Relaxed point defects in Na4SiO4 (C2/c)

Each is one defect in a periodic cell, named by the atoms that it adds and removes. Nearby atoms may have rearranged, and its site needn't be the most stable one. Unless it was free, the lattice is the bulk crystal's, which may come from another functional.

F in place of one O atom (FNa32O31Si8, charge -1), loosely relaxed in r2SCAN:
72
Lattice="0 10.5192 0 -5.2192 5.2596 7.4915 6.4811 5.2596 7.4909" pbc="T T T"
O 0.022 7.604 0.706
Si -0.603 6.569 1.825
O 0.627 5.629 2.391
Na 0.647 9.074 2.6
O 1.735 2.295 2.876
O -1.227 7.547 2.992
Na 2.62 6.464 3.358
Na -0.166 11.874 3.728
Na 0.859 4.047 4.111
Na -2.037 9.307 4.143
O 1.765 8.249 4.381
Na -0.103 6.74 4.801
Na -3.16 11.958 4.798
Na 2.695 12.106 4.865
O 2.864 4.877 4.993
O -3.236 4.996 5.111
O -0.097 10.067 5.123
Si -1.866 4.058 5.374
F 0.836 12.915 5.472
Si 1.207 9.188 5.605
Si 4.081 3.994 5.663
O -0.738 4.984 6.207
O -3.395 10.13 6.234
O 2.447 10.112 6.171
O 5.224 4.961 6.335
Na -3.271 6.773 6.438
Na 2.579 6.655 6.458
Na 5.292 12.014 6.466
O -2.384 13.396 6.472
Na -0.551 11.937 6.65
O 0.687 8.143 6.764
O 3.49 13.483 6.791
Na 1.384 14.423 6.947
Na 4.469 9.305 7.026
Na -4.386 14.58 6.982
Na -1.326 9.295 7.09
Na -3.236 11.763 7.84
Na 2.513 11.764 7.818
Na -0.163 6.437 7.89
Na 5.693 6.494 7.999
O -2.132 7.564 8.184
O 3.67 7.58 8.237
Na -1.356 14.394 8.294
O 0.558 12.921 8.407
Na 1.765 9.013 8.531
Na -4.057 9.05 8.526
Na 4.513 14.357 8.567
O 1.939 16.046 8.644
O -3.936 16.078 8.645
O 4.658 10.928 8.67
O -1.235 10.934 8.806
Si -2.787 6.538 9.292
Si 3.036 17.052 9.341
Si 0.004 11.81 9.475
O 1.259 10.822 9.882
O -1.561 16.145 9.92
Na 4.341 9.046 9.981
O 4.285 16.226 10.042
Na 1.255 14.321 10.137
Na -1.596 9.058 10.21
O 2.274 7.495 10.434
O -0.558 12.67 10.746
Na 3.252 11.729 10.817
Na 0.311 17.016 10.918
Na 1.497 9.279 11.543
Na -1.434 14.562 11.608
O 2.441 13.535 11.915
O -0.46 18.789 12.015
Na 0.666 11.942 12.448
O 0.624 15.453 12.555
Si 1.849 14.497 13.105
O 1.256 13.472 14.248

F in place of one O atom (FNa32O31Si8, atomic moments summing to 0.4 μB), loosely relaxed in r2SCAN:
72
Lattice="0 10.5192 0 -5.2192 5.2596 7.4915 6.4811 5.2596 7.4909" pbc="T T T"
O 0.032 7.559 0.691
Si -0.615 6.56 1.829
O 0.59 5.599 2.415
Na 0.666 9.047 2.574
O 1.712 2.255 2.832
O -1.217 7.561 2.987
Na 2.638 6.478 3.363
Na -0.161 11.772 3.655
Na 0.961 4.068 4.032
Na -2.032 9.299 4.156
O 1.789 8.272 4.375
Na -0.058 6.785 4.794
Na -3.221 11.9 4.855
Na 2.591 12.137 4.888
O 2.862 4.901 5.004
O -3.142 4.957 5.014
O -0.095 10.057 5.133
F 0.641 12.991 5.359
Si -1.85 4.105 5.533
Si 4.078 3.997 5.648
Si 1.22 9.193 5.608
O -0.68 5.003 6.205
O 2.439 10.141 6.183
O 5.252 4.95 6.299
O -3.391 10.103 6.26
Na -3.325 6.78 6.4
Na 2.587 6.664 6.498
Na 5.249 11.999 6.453
O -2.333 13.375 6.472
Na -0.498 11.845 6.653
O 0.71 8.134 6.761
O 3.473 13.496 6.781
Na 1.378 14.417 6.921
Na -4.435 14.535 6.986
Na -1.324 9.269 7.068
Na 4.466 9.319 7.052
Na -0.147 6.443 7.915
Na -3.224 11.713 7.865
Na 2.554 11.762 7.855
Na 5.695 6.491 7.988
O -2.138 7.541 8.14
O 3.686 7.599 8.269
O 0.59 12.898 8.362
Na -4.052 9.027 8.5
Na 1.763 9.034 8.521
Na -1.339 14.302 8.464
Na 4.476 14.364 8.587
O -3.9 16.026 8.588
O 4.622 10.929 8.707
O 1.942 16.084 8.731
O -1.219 10.923 8.798
Si -2.778 6.511 9.251
Si 3.061 17.089 9.391
Si 0.018 11.814 9.45
O 1.264 10.84 9.905
O -1.541 16.147 9.893
Na 4.233 9.096 10.041
Na -1.56 9.014 10.142
Na 1.257 14.327 10.144
O 4.316 16.264 10.086
O 2.345 7.559 10.499
O -0.572 12.733 10.671
Na 3.237 11.784 10.786
Na 0.339 17.023 10.906
Na 1.449 9.314 11.561
Na -1.424 14.611 11.624
O 2.437 13.522 11.927
O -0.491 18.786 11.993
Na 0.559 12.006 12.438
O 0.649 15.469 12.549
Si 1.847 14.492 13.113
O 1.229 13.467 14.242
